Relaxed structures from a DFT study of the asymmetric 47° grain boundary (-1 0 1)/(0 0 -1) in MnP-type NiSi

They can include metastable forms and reference structures, such as a clean host or a free molecule. Learned potentials proposed many of the starting structures, and made any amorphous part.

A form of the boundary (136 Ni and 136 Si atoms), relaxed in r2SCAN:
272
Lattice="6.6893 0 -0.0003 0 15.2254 -0.0148 -3.3434 1.0308 32.0654" pbc="T T T"
Si 2.509 14.259 0.312
Si 5.851 14.261 0.32
Si 2.509 6.643 0.414
Si 5.85 6.644 0.405
Si 2.51 11.128 0.845
Si 5.853 11.127 0.84
Ni 0.838 12.72 1.016
Ni 4.182 12.721 1.017
Si 2.509 3.533 1.127
Si 5.853 3.536 1.126
Ni 2.512 8.876 1.147
Ni 5.853 8.872 1.14
Ni 2.505 1.253 1.241
Ni 5.856 1.256 1.238
Ni 0.838 5.132 1.272
Ni 4.181 5.132 1.27
Ni 0.826 10.462 2.417
Ni 4.188 10.461 2.419
Ni 2.507 14.231 2.556
Ni 5.852 14.24 2.565
Ni 0.831 2.909 2.715
Ni 4.183 2.908 2.715
Ni 2.507 6.623 2.696
Ni 5.852 6.623 2.683
Si 0.828 0.617 2.777
Si 4.188 0.618 2.774
Si 0.835 8.207 2.768
Si 4.181 8.206 2.769
Si 0.826 12.687 3.267
Si 4.189 12.687 3.266
Si 0.83 5.137 3.58
Si 4.185 5.136 3.579
Si 2.506 10.755 3.906
Si 5.852 10.778 3.933
Si 2.508 3.209 4.287
Si 5.851 3.195 4.322
Si 2.509 15.215 4.673
Si 5.853 15.234 4.736
Si 2.509 7.683 4.812
Si 5.854 7.677 4.781
Ni 0.834 9.264 4.836
Ni 4.183 9.264 4.836
Ni 2.509 12.943 4.798
Ni 5.852 12.986 4.839
Ni 0.828 1.584 4.913
Ni 4.191 1.583 4.915
Ni 2.508 5.409 5.241
Ni 5.852 5.39 5.239
Ni 2.507 10.757 6.121
Ni 5.851 10.759 6.145
Ni 0.879 14.546 6.164
Ni 4.136 14.546 6.165
Ni 0.798 7.091 6.421
Ni 4.217 7.092 6.42
Si 0.833 12.335 6.394
Si 4.182 12.335 6.395
Ni 2.507 3.147 6.521
Ni 5.853 3.036 6.585
Si 0.819 4.768 6.893
Si 4.197 4.768 6.893
Si 1.15 1.415 7.143
Si 3.865 1.415 7.143
Si 0.82 9.542 7.128
Si 4.194 9.541 7.127
Si 2.507 14.633 7.764
Si 2.508 6.727 7.966
Si -0.837 6.745 8.053
Si -0.837 11.624 8.239
Si 2.509 11.37 8.253
Si -0.837 1.593 8.51
Ni 0.839 3.17 8.614
Ni 4.176 3.169 8.614
Ni 0.958 13.071 8.684
Ni 4.059 13.071 8.685
Ni 0.859 8.079 8.788
Ni 4.157 8.079 8.788
Ni 0.85 5.599 9.242
Ni 4.165 5.599 9.243
Ni 0.915 0.434 9.33
Ni 4.097 0.435 9.329
Ni 4.224 10.549 9.504
Ni 0.791 10.55 9.502
Si -0.836 14.096 9.825
Si -0.836 4.044 9.903
Si 2.508 4.007 9.91
Si -0.836 8.959 10.041
Si 2.508 9.007 10.049
Si 2.508 14.051 10.122
Si 0.863 2.164 10.808
Si 4.151 2.165 10.807
Si 0.841 7.163 10.932
Si 4.173 7.162 10.932
Si 0.837 12.266 10.939
Si 4.176 12.265 10.938
Ni -0.838 0.549 11.421
Ni 2.508 0.581 11.493
Ni -0.835 5.609 11.522
Ni 2.507 5.609 11.514
Ni -0.837 10.678 11.545
Ni 2.507 10.67 11.565
Ni -0.838 3.08 12.103
Ni 2.509 3.099 12.148
Ni -0.838 13.248 12.137
Ni -0.838 8.122 12.218
Ni 2.507 8.129 12.223
Ni 2.507 13.224 12.23
Si 0.82 14.839 12.749
Si 4.193 14.839 12.749
Si 0.832 4.653 12.773
Si 4.184 4.656 12.771
Si 0.829 9.73 12.798
Si 4.185 9.731 12.797
Si -0.835 1.428 13.657
Si 2.509 1.423 13.684
Si -0.835 6.46 13.734
Si 2.508 6.462 13.728
Si 2.508 11.549 13.74
Si -0.835 11.577 13.7
Ni 0.833 2.99 14.3
Ni 4.184 2.99 14.292
Ni 0.834 8.061 14.31
Ni 4.183 8.062 14.307
Ni 0.831 13.164 14.288
Ni 4.187 13.162 14.284
Ni 0.828 15.694 14.941
Ni 4.189 15.693 14.941
Ni 0.839 5.518 14.987
Ni 4.178 5.519 14.984
Ni 0.825 10.62 14.992
Ni 4.192 10.62 14.99
Si -0.838 3.926 15.573
Si 2.511 3.923 15.571
Si -0.835 9.021 15.57
Si 2.509 9.027 15.564
Si -0.838 14.109 15.567
Si 2.511 14.116 15.556
Si 0.833 2.109 16.51
Si 4.182 2.116 16.499
Si 0.835 7.198 16.502
Si 4.18 7.204 16.496
Si 0.834 12.302 16.495
Si 4.182 12.299 16.493
Ni -0.848 5.605 17.076
Ni 2.52 5.605 17.074
Ni -0.834 10.706 17.082
Ni 2.506 10.707 17.079
Ni -0.845 15.757 17.111
Ni 2.517 15.756 17.111
Ni -0.842 3.063 17.782
Ni 2.514 3.061 17.778
Ni -0.838 8.163 17.759
Ni 2.51 8.164 17.756
Ni -0.839 13.235 17.774
Ni 2.511 13.235 17.767
Si 0.836 4.676 18.326
Si 0.836 9.763 18.338
Si 4.179 9.765 18.333
Si 4.18 4.649 18.366
Si 0.836 14.802 18.383
Si 4.179 14.797 18.41
Si -0.848 1.386 19.317
Si 2.524 1.386 19.317
Si -0.841 6.494 19.27
Si 2.516 6.495 19.268
Si -0.839 11.569 19.295
Si 2.513 11.572 19.293
Ni 0.837 3.001 19.836
Ni 0.837 8.096 19.843
Ni 4.182 8.103 19.848
Ni 4.182 2.977 19.929
Ni 0.836 13.126 19.919
Ni 4.182 13.145 19.963
Ni 4.181 5.547 20.521
Ni 0.837 5.556 20.501
Ni 4.179 10.616 20.544
Ni 0.837 10.616 20.553
Ni 0.837 15.644 20.573
Ni 4.182 15.676 20.645
Si -0.832 3.96 21.128
Si 2.507 3.959 21.127
Si -0.829 9.063 21.134
Si 2.504 9.062 21.134
Si -0.807 14.06 21.259
Si 2.482 14.061 21.259
Si 0.836 2.174 21.944
Si 0.837 7.218 22.018
Si 4.18 7.266 22.025
Si 4.181 2.129 22.241
Si 0.836 12.218 22.156
Si 4.181 12.181 22.164
Ni -0.88 5.677 22.563
Ni 2.553 5.675 22.564
Ni -0.753 15.79 22.737
Ni 2.429 15.791 22.736
Ni -0.821 10.626 22.823
Ni 2.494 10.626 22.824
Ni -0.812 8.146 23.278
Ni 2.486 8.147 23.279
Ni -0.715 3.154 23.382
Ni 2.386 3.154 23.382
Ni -0.832 13.056 23.452
Ni 2.505 13.055 23.452
Si 4.181 14.632 23.556
Si 4.181 4.601 23.828
Si 0.836 4.855 23.814
Si 4.181 9.48 24.013
Si 0.836 9.498 24.1
Si 0.838 1.592 24.303
Si -0.849 6.684 24.939
Si 2.524 6.683 24.938
Si -0.52 14.81 24.923
Si 2.194 14.81 24.923
Si -0.852 11.457 25.174
Si 2.525 11.457 25.173
Ni 0.837 13.078 25.545
Ni -2.508 13.189 25.482
Ni -0.872 9.133 25.646
Ni 2.547 9.134 25.645
Si -0.837 3.89 25.671
Si 2.511 3.89 25.672
Ni -0.791 1.679 25.901
Ni 2.465 1.679 25.902
Ni -2.507 5.466 25.921
Ni 0.838 5.468 25.945
Ni -2.508 10.835 26.827
Ni 0.836 10.816 26.825
Ni -2.508 3.24 27.227
Ni -0.839 6.961 27.231
Ni 2.51 6.961 27.23
Ni -0.846 14.642 27.152
Ni 2.516 14.641 27.153
Si -2.509 0.991 27.331
Ni 0.836 3.282 27.268
Si -2.509 8.548 27.285
Si 0.836 8.542 27.254
Si 0.835 1.01 27.393
Si -2.507 13.03 27.745
Si 0.836 13.016 27.779
Si -2.508 5.447 28.134
Si 0.838 5.47 28.16
Si -0.84 11.089 28.487
Si 2.514 11.088 28.486
Si -0.844 3.538 28.8
Si 2.518 3.538 28.8
Si -0.836 8.019 29.297
Si 2.509 8.018 29.298
Si -0.844 15.607 29.292
Si 2.517 15.608 29.289
Ni -2.508 9.603 29.383
Ni 0.837 9.602 29.37
Ni -0.839 13.317 29.351
Ni 2.513 13.316 29.351
Ni -2.508 1.985 29.501
Ni 0.838 1.994 29.51
Ni -0.843 5.764 29.647
Ni 2.519 5.763 29.649
Ni -0.837 11.093 30.796
Ni 2.507 11.093 30.794
Ni -2.512 14.969 30.829
Ni 0.839 14.972 30.825
Ni 0.833 7.349 30.919
Ni -2.508 7.353 30.927
Si -2.509 12.689 30.94
Si 0.835 12.692 30.939
Ni -0.838 3.504 31.049
Ni 2.506 3.505 31.05
Si -2.509 5.098 31.226
Si 0.835 5.098 31.221
Si -2.507 1.964 31.746
Si -2.505 9.581 31.661
Si 0.836 9.582 31.652
Si 0.835 1.966 31.754

A form of the boundary (136 Ni and 136 Si atoms), relaxed in r2SCAN:
272
Lattice="6.6893 0 -0.0001 0 15.2254 -0.0017 0.0644 6.1259 32.057" pbc="T T T"
Si 0.835 14.26 0.316
Si 4.18 14.261 0.308
Si 0.835 6.645 0.414
Si 4.179 6.643 0.414
Si 0.839 11.129 0.826
Si 4.181 11.126 0.827
Ni 2.513 12.722 1.004
Ni 5.854 12.722 1.005
Si 0.836 3.534 1.134
Si 4.179 3.533 1.15
Ni 0.839 8.875 1.139
Ni 4.183 8.874 1.14
Ni 0.836 1.252 1.248
Ni 4.181 1.254 1.247
Ni 2.507 5.131 1.282
Ni 5.854 5.129 1.283
Ni 2.508 10.462 2.403
Ni 5.853 10.46 2.403
Ni 0.832 14.241 2.565
Ni 4.181 14.236 2.552
Ni 2.493 2.902 2.731
Ni 5.866 2.907 2.731
Ni 0.836 6.621 2.698
Ni 4.181 6.615 2.696
Si 2.502 0.62 2.794
Si 5.854 0.623 2.789
Si 2.508 8.205 2.764
Si 5.855 8.204 2.761
Si 2.509 12.687 3.249
Si 5.855 12.684 3.252
Si 2.496 5.132 3.587
Si 5.864 5.133 3.591
Si 0.836 10.757 3.898
Si 4.182 10.758 3.901
Si 0.837 3.194 4.346
Si 4.175 3.195 4.3
Si 0.825 15.236 4.721
Si 4.179 15.231 4.671
Si 0.843 7.677 4.82
Si 4.184 7.681 4.781
Ni 2.511 9.263 4.832
Ni 5.861 9.261 4.829
Ni 0.84 12.97 4.803
Ni 4.181 12.967 4.803
Ni 2.51 1.565 4.969
Ni 5.845 1.578 4.951
Ni 4.18 5.394 5.214
Ni 0.839 5.416 5.259
Ni 0.841 10.749 6.114
Ni 4.19 10.743 6.118
Ni 2.527 14.493 6.21
Ni 5.811 14.51 6.228
Si 2.519 12.281 6.338
Si 5.859 12.288 6.34
Ni 2.573 7.079 6.436
Ni 5.8 7.082 6.435
Ni 4.16 3.059 6.522
Ni 0.853 3.077 6.569
Si 2.523 4.748 6.891
Si 5.837 4.746 6.863
Si 2.519 9.533 7.121
Si 5.86 9.527 7.116
Si 2.519 1.422 7.243
Si 5.763 1.447 7.215
Si 0.825 14.683 7.706
Si 4.178 14.695 7.784
Si 0.846 6.735 7.95
Si 4.192 6.767 8.099
Si 0.846 11.446 8.232
Si 4.201 11.482 8.231
Ni 2.583 3.184 8.613
Ni 5.772 3.23 8.576
Ni 2.508 13.103 8.614
Ni 5.884 13.125 8.648
Ni 2.487 8.098 8.791
Ni 5.902 8.1 8.794
Ni 0.68 16.663 8.858
Ni 2.478 5.611 9.23
Ni 5.906 5.624 9.236
Ni 2.748 15.617 9.392
Ni 2.533 10.578 9.499
Ni 5.865 10.58 9.505
Si 0.828 3.95 9.829
Si 4.201 4.056 9.899
Si 4.198 8.989 10.027
Si 0.889 14.17 10.009
Si 0.856 9.016 10.069
Si 4.278 14.11 10.077
Si 5.858 17.226 10.642
Si 2.567 2.191 10.758
Si 2.516 7.17 10.925
Si 5.893 7.172 10.933
Si 2.549 12.316 10.91
Si 5.891 12.295 10.932
Ni 0.869 5.585 11.468
Ni 4.203 5.63 11.504
Ni 0.873 10.717 11.548
Ni 4.203 10.686 11.543
Ni 0.939 15.849 11.464
Ni 4.195 15.831 11.531
Ni 0.823 3.092 12.076
Ni 4.259 3.105 12.102
Ni 0.866 8.149 12.23
Ni 4.204 8.14 12.208
Ni 4.225 13.248 12.189
Ni 0.869 13.276 12.162
Si 2.537 4.629 12.729
Si 5.885 4.67 12.743
Si 5.9 14.904 12.735
Si 2.537 9.751 12.802
Si 5.882 9.752 12.792
Si 2.549 14.876 12.801
Si 0.87 6.458 13.696
Si 4.208 6.475 13.717
Si 0.869 11.595 13.713
Si 4.214 11.578 13.718
Si 0.875 16.692 13.663
Si 4.209 16.685 13.691
Ni 2.537 3.021 14.3
Ni 5.889 3.017 14.281
Ni 2.533 8.072 14.311
Ni 5.887 8.076 14.304
Ni 2.541 13.183 14.288
Ni 5.89 13.199 14.266
Ni 2.536 5.536 14.966
Ni 5.887 5.538 14.964
Ni 2.537 10.637 14.991
Ni 5.887 10.637 14.986
Ni 2.527 15.729 14.984
Ni 5.899 15.728 14.955
Si 0.864 3.959 15.572
Si 4.215 3.957 15.552
Si 0.867 9.026 15.575
Si 4.211 9.029 15.56
Si 0.867 14.14 15.563
Si 4.219 14.155 15.55
Si 2.534 7.193 16.507
Si 5.886 7.208 16.494
Si 2.542 12.319 16.498
Si 5.887 12.322 16.483
Si 2.538 17.391 16.505
Si 5.889 17.389 16.486
Ni 0.854 5.62 17.103
Ni 4.226 5.619 17.074
Ni 0.866 10.711 17.072
Ni 4.217 10.711 17.067
Ni 0.866 15.81 17.094
Ni 4.217 15.812 17.092
Ni 4.22 13.276 17.747
Ni 0.863 8.148 17.792
Ni 4.212 8.165 17.769
Ni 0.866 13.272 17.753
Ni 0.865 18.331 17.776
Ni 4.217 18.327 17.758
Si 2.54 9.77 18.339
Si 5.885 9.753 18.345
Si 2.545 14.873 18.341
Si 2.544 4.663 18.367
Si 5.878 4.655 18.395
Si 5.883 14.89 18.361
Si 0.853 6.444 19.323
Si 4.204 6.472 19.256
Si 0.871 11.596 19.266
Si 4.216 11.596 19.256
Si 0.868 16.678 19.315
Si 4.216 16.719 19.329
Ni 2.549 13.208 19.85
Ni 5.888 13.198 19.828
Ni 2.528 8.1 19.868
Ni 5.884 8.072 19.896
Ni 2.494 18.242 19.956
Ni 5.93 18.255 19.982
Ni 2.558 5.517 20.527
Ni 5.88 10.631 20.51
Ni 2.55 10.662 20.514
Ni 5.814 5.499 20.593
Ni 2.55 15.718 20.554
Ni 5.885 15.763 20.59
Si 4.204 9.032 21.148
Si 0.862 9.053 21.126
Si 0.86 14.176 21.125
Si 4.237 14.177 21.132
Si 4.186 19.157 21.299
Si 0.895 4.122 21.416
Si 2.476 7.238 21.981
Si 5.864 7.177 22.048
Si 5.898 12.332 21.989
Si 2.555 12.358 22.03
Si 2.552 17.292 22.159
Si 5.925 17.398 22.229
Ni 0.888 10.767 22.553
Ni 4.22 10.77 22.559
Ni 4.005 5.731 22.666
Ni 0.847 15.724 22.821
Ni 4.275 15.737 22.828
Ni 6.073 4.685 23.199
Ni 0.851 13.248 23.264
Ni 4.266 13.25 23.267
Ni 0.869 8.223 23.409
Ni 4.245 8.244 23.443
Ni 4.17 18.164 23.445
Ni 0.981 18.118 23.481
Si 2.552 9.866 23.827
Si 5.907 9.902 23.826
Si 2.561 14.581 23.959
Si 5.907 14.613 24.108
Si 2.575 6.653 24.273
Si 5.928 6.664 24.352
Si 0.991 19.9 24.843
Si 4.234 19.926 24.815
Si 0.893 11.821 24.941
Si 4.234 11.815 24.937
Si 0.916 16.602 25.195
Si 4.23 16.6 25.167
Ni 2.593 18.289 25.536
Ni 5.9 18.271 25.489
Ni 0.953 14.266 25.623
Ni 4.181 14.268 25.622
Si 0.894 9.059 25.717
Si 4.235 9.067 25.72
Ni 0.942 6.838 25.829
Ni 4.226 6.855 25.848
Ni 2.564 10.605 25.94
Ni 5.912 10.599 25.944
Ni 5.914 15.931 26.799
Ni 2.573 15.953 26.844
Ni 0.908 19.77 27.107
Ni 4.243 19.783 27.089
Ni 0.892 12.087 27.229
Ni 4.242 12.084 27.226
Si 5.91 13.67 27.237
Si 5.928 6.112 27.337
Ni 2.572 8.381 27.255
Ni 5.913 8.378 27.255
Si 2.569 13.666 27.276
Si 2.574 6.117 27.387
Si 5.916 18.154 27.711
Si 2.578 18.153 27.757
Si 2.571 10.589 28.156
Si 5.917 10.59 28.159
Si 0.889 16.215 28.467
Si 4.257 16.216 28.471
Si 0.898 8.663 28.806
Si 4.244 8.661 28.808
Si 0.898 13.144 29.297
Si 4.245 13.143 29.294
Ni 0.887 18.441 29.326
Ni 4.26 18.445 29.327
Si 0.899 20.725 29.269
Si 4.251 20.728 29.264
Ni 2.572 14.733 29.362
Ni 5.918 14.726 29.36
Ni 2.572 7.112 29.506
Ni 5.921 7.107 29.492
Ni 0.9 10.887 29.654
Ni 4.245 10.886 29.655
Ni 0.899 16.218 30.775
Ni 4.246 16.217 30.776
Ni 2.572 20.094 30.811
Ni 5.917 20.096 30.81
Ni 2.57 12.473 30.918
Ni 5.914 12.472 30.918
Si 2.574 17.815 30.908
Si 5.917 17.814 30.924
Ni 0.899 8.626 31.052
Ni 4.241 8.626 31.054
Si 2.572 10.222 31.231
Si 5.914 10.219 31.231
Si 2.575 14.704 31.643
Si 5.919 14.703 31.643
Si 2.573 7.086 31.75
Si 5.918 7.088 31.742

A form of the boundary (140 Ni and 140 Si atoms), relaxed in r2SCAN:
280
Lattice="6.6893 0 0.0002 0 15.2254 0.0034 -0.0017 4.3976 32.908" pbc="T T T"
Ni 2.508 0.802 0.67
Ni 5.852 0.802 0.67
Ni 0.835 4.553 0.688
Ni 4.18 4.553 0.688
Ni 2.508 8.437 0.711
Ni 5.853 8.438 0.711
Si 2.508 6.148 0.831
Si 5.853 6.148 0.831
Ni 0.835 12.181 0.765
Ni 4.18 12.181 0.765
Si 2.508 13.771 0.913
Si 5.852 13.771 0.912
Si 2.509 3.027 1.515
Si 5.853 3.027 1.515
Si 2.509 10.666 1.579
Si 5.854 10.666 1.579
Si 0.835 1.108 2.229
Si 4.18 1.108 2.229
Si 0.836 8.755 2.286
Si 4.18 8.753 2.286
Si 0.836 5.573 2.8
Si 4.181 5.574 2.8
Ni 2.509 7.189 2.93
Ni 5.855 7.189 2.93
Si 0.836 13.216 2.896
Si 4.181 13.215 2.897
Ni 2.509 14.79 3.031
Ni 5.853 14.79 3.031
Ni 0.837 3.308 3.07
Ni 4.182 3.309 3.071
Ni 0.838 10.964 3.152
Ni 4.182 10.963 3.152
Ni 2.508 4.94 4.32
Ni 5.852 4.94 4.32
Ni 0.836 1.048 4.44
Ni 4.18 1.049 4.439
Ni 0.835 8.805 4.549
Ni 4.18 8.804 4.548
Ni 2.506 12.571 4.495
Ni 5.852 12.571 4.495
Si 2.506 2.669 4.8
Si 5.852 2.668 4.799
Si 2.509 10.345 4.831
Si 5.851 10.345 4.831
Si 2.509 7.208 5.131
Si 5.853 7.208 5.131
Si 2.509 14.822 5.32
Si 5.854 14.822 5.319
Si 0.834 5.28 5.872
Si 4.179 5.279 5.874
Si 0.834 12.841 6.041
Si 4.179 12.844 6.038
Ni 0.836 2.283 6.502
Ni 4.181 2.283 6.501
Ni 0.836 7.437 6.617
Ni 4.18 7.435 6.616
Ni 2.507 4.089 6.787
Ni 5.853 4.089 6.787
Si 0.838 9.769 6.898
Si 4.183 9.765 6.903
Ni 0.837 15.011 6.91
Ni 4.182 15.012 6.909
Ni 2.512 11.34 6.966
Ni 5.852 11.34 6.966
Si 2.509 1.368 7.644
Si 5.853 1.368 7.645
Si 2.507 6.314 7.697
Si 5.853 6.314 7.697
Si 0.834 13.204 8.388
Si 4.179 13.198 8.386
Si 0.835 3.289 8.501
Si 4.18 3.29 8.5
Si 0.835 8.18 8.72
Si 4.18 8.174 8.721
Ni 2.51 9.793 9.083
Ni 5.849 9.793 9.083
Ni 2.508 14.853 9.066
Ni 5.851 14.852 9.067
Ni 2.507 4.675 9.259
Ni 5.851 4.675 9.259
Ni 2.505 12.339 9.688
Ni 5.852 12.339 9.688
Ni 2.506 2.164 9.856
Ni 5.851 2.164 9.856
Ni 2.506 7.209 9.911
Ni 5.854 7.209 9.911
Si 0.835 10.78 10.293
Si 4.179 10.784 10.295
Si 0.835 15.817 10.363
Si 4.18 15.817 10.364
Si 0.835 5.614 10.48
Si 4.179 5.615 10.48
Si 2.508 8.96 11.303
Si 5.852 8.96 11.303
Si 2.507 13.964 11.255
Si 5.852 13.964 11.255
Si 2.507 3.806 11.415
Si 5.852 3.806 11.415
Ni 0.835 12.395 11.886
Ni 4.18 12.396 11.888
Ni 0.835 2.219 11.962
Ni 4.18 2.22 11.962
Ni 0.835 7.333 11.95
Ni 4.18 7.333 11.951
Ni 0.835 9.875 12.565
Ni 4.18 9.875 12.567
Ni 0.835 14.911 12.558
Ni 4.18 14.911 12.558
Ni 0.835 4.777 12.667
Ni 4.18 4.777 12.667
Si 2.507 6.383 13.21
Si 5.852 6.383 13.21
Si 2.507 11.449 13.165
Si 5.852 11.449 13.165
Si 2.507 16.5 13.2
Si 5.852 16.5 13.2
Si 0.836 8.208 14.119
Si 4.181 8.209 14.12
Si 0.836 13.256 14.097
Si 4.181 13.257 14.098
Si 0.837 3.089 14.152
Si 4.181 3.089 14.152
Ni 2.509 4.703 14.734
Ni 5.853 4.703 14.734
Ni 2.508 9.784 14.71
Ni 5.853 9.784 14.71
Ni 2.508 14.836 14.711
Ni 5.852 14.836 14.71
Ni 2.508 2.155 15.414
Ni 5.853 2.155 15.413
Ni 2.508 7.251 15.404
Ni 5.853 7.251 15.404
Ni 2.509 12.309 15.377
Ni 5.853 12.309 15.377
Si 0.837 5.663 15.993
Si 4.181 5.663 15.993
Si 0.836 10.721 15.983
Si 4.181 10.721 15.982
Si 0.836 15.788 15.983
Si 4.181 15.788 15.983
Si 2.508 3.842 16.924
Si 5.853 3.842 16.924
Si 2.508 8.91 16.925
Si 5.852 8.91 16.924
Si 2.507 13.968 16.914
Si 5.852 13.968 16.914
Ni 0.835 7.321 17.53
Ni 4.18 7.321 17.53
Ni 0.836 12.38 17.503
Ni 4.18 12.38 17.503
Ni 0.836 17.476 17.494
Ni 4.181 17.476 17.493
Ni 0.836 4.795 18.197
Ni 4.181 4.795 18.196
Ni 0.836 9.847 18.197
Ni 4.181 9.847 18.197
Ni 0.835 14.927 18.173
Ni 4.18 14.927 18.173
Si 2.508 6.374 18.809
Si 5.852 6.374 18.81
Si 2.508 11.422 18.787
Si 5.853 11.422 18.788
Si 2.508 16.541 18.755
Si 5.852 16.541 18.755
Si 0.837 3.13 19.707
Si 4.182 3.13 19.707
Si 0.837 8.181 19.742
Si 4.182 8.181 19.742
Si 0.836 13.247 19.697
Si 4.181 13.247 19.697
Ni 2.509 14.853 20.24
Ni 5.853 14.853 20.24
Ni 2.509 4.719 20.349
Ni 5.854 4.719 20.349
Ni 2.509 9.756 20.34
Ni 5.853 9.756 20.342
Ni 2.509 17.411 20.945
Ni 5.853 17.411 20.945
Ni 2.509 7.235 21.019
Ni 5.854 7.236 21.021
Ni 2.509 12.298 20.956
Ni 5.853 12.297 20.957
Si 0.837 15.825 21.492
Si 4.182 15.825 21.492
Si 0.837 10.67 21.604
Si 4.181 10.67 21.604
Si 0.837 5.667 21.652
Si 4.182 5.667 21.652
Si 2.509 14.016 22.427
Si 5.854 14.017 22.427
Si 2.509 3.813 22.543
Si 5.854 3.814 22.544
Si 2.509 8.847 22.612
Si 5.854 8.85 22.614
Ni 0.835 12.422 22.996
Ni 4.182 12.422 22.996
Ni 0.837 17.466 23.051
Ni 4.182 17.466 23.051
Ni 0.837 7.291 23.219
Ni 4.184 7.291 23.219
Ni 0.838 14.956 23.648
Ni 4.182 14.956 23.648
Ni 0.838 4.778 23.84
Ni 4.18 4.778 23.841
Ni 0.84 9.837 23.824
Ni 4.179 9.837 23.824
Si 2.509 11.456 24.186
Si 5.853 11.45 24.187
Si 2.509 16.341 24.407
Si 5.854 16.342 24.406
Si 2.51 6.432 24.521
Si 5.854 6.427 24.519
Si 0.836 13.316 25.21
Si 4.181 13.316 25.21
Si 0.835 18.263 25.262
Si 4.179 18.263 25.263
Ni 0.837 8.291 25.941
Ni 4.176 8.29 25.941
Ni 2.507 4.618 25.998
Ni 5.852 4.619 25.997
Si 2.506 9.865 26.004
Si 5.85 9.861 26.009
Ni 0.836 15.541 26.12
Ni 4.182 15.541 26.12
Ni 2.508 12.196 26.291
Ni 5.853 12.194 26.29
Ni 2.508 17.347 26.406
Ni 5.853 17.348 26.405
Si 2.51 6.786 26.869
Si 5.854 6.79 26.866
Si 2.509 14.351 27.033
Si 5.854 14.35 27.035
Si 0.835 4.808 27.588
Si 4.18 4.809 27.587
Si 0.836 12.422 27.776
Si 4.18 12.423 27.776
Si 0.837 9.285 28.076
Si 4.18 9.285 28.076
Si 0.836 16.962 28.108
Si 4.182 16.962 28.107
Ni 0.837 7.06 28.412
Ni 4.183 7.06 28.412
Ni 2.509 10.827 28.359
Ni 5.853 10.825 28.358
Ni 2.509 18.582 28.468
Ni 5.853 18.582 28.467
Ni 0.837 14.69 28.587
Ni 4.181 14.69 28.587
Ni 2.506 8.667 29.755
Ni 5.851 8.666 29.755
Ni 2.507 16.322 29.836
Ni 5.852 16.322 29.837
Ni 0.835 4.841 29.876
Ni 4.18 4.841 29.876
Si 2.507 6.415 30.01
Si 5.852 6.415 30.011
Ni 0.834 12.442 29.977
Ni 4.18 12.442 29.977
Si 2.508 14.057 30.107
Si 5.852 14.057 30.107
Si 2.508 10.877 30.621
Si 5.853 10.876 30.621
Si 2.509 18.522 30.678
Si 5.854 18.522 30.678
Si 0.835 8.965 31.328
Si 4.179 8.965 31.328
Si 0.835 16.603 31.392
Si 4.18 16.603 31.392
Si 0.837 5.86 31.995
Si 4.181 5.86 31.994
Ni 2.509 7.45 32.142
Ni 5.854 7.45 32.142
Si 0.836 13.482 32.076
Si 4.181 13.482 32.076
Ni 0.836 11.193 32.196
Ni 4.181 11.193 32.196
Ni 2.509 15.077 32.219
Ni 5.854 15.077 32.219
Ni 0.837 18.828 32.237
Ni 4.181 18.828 32.237
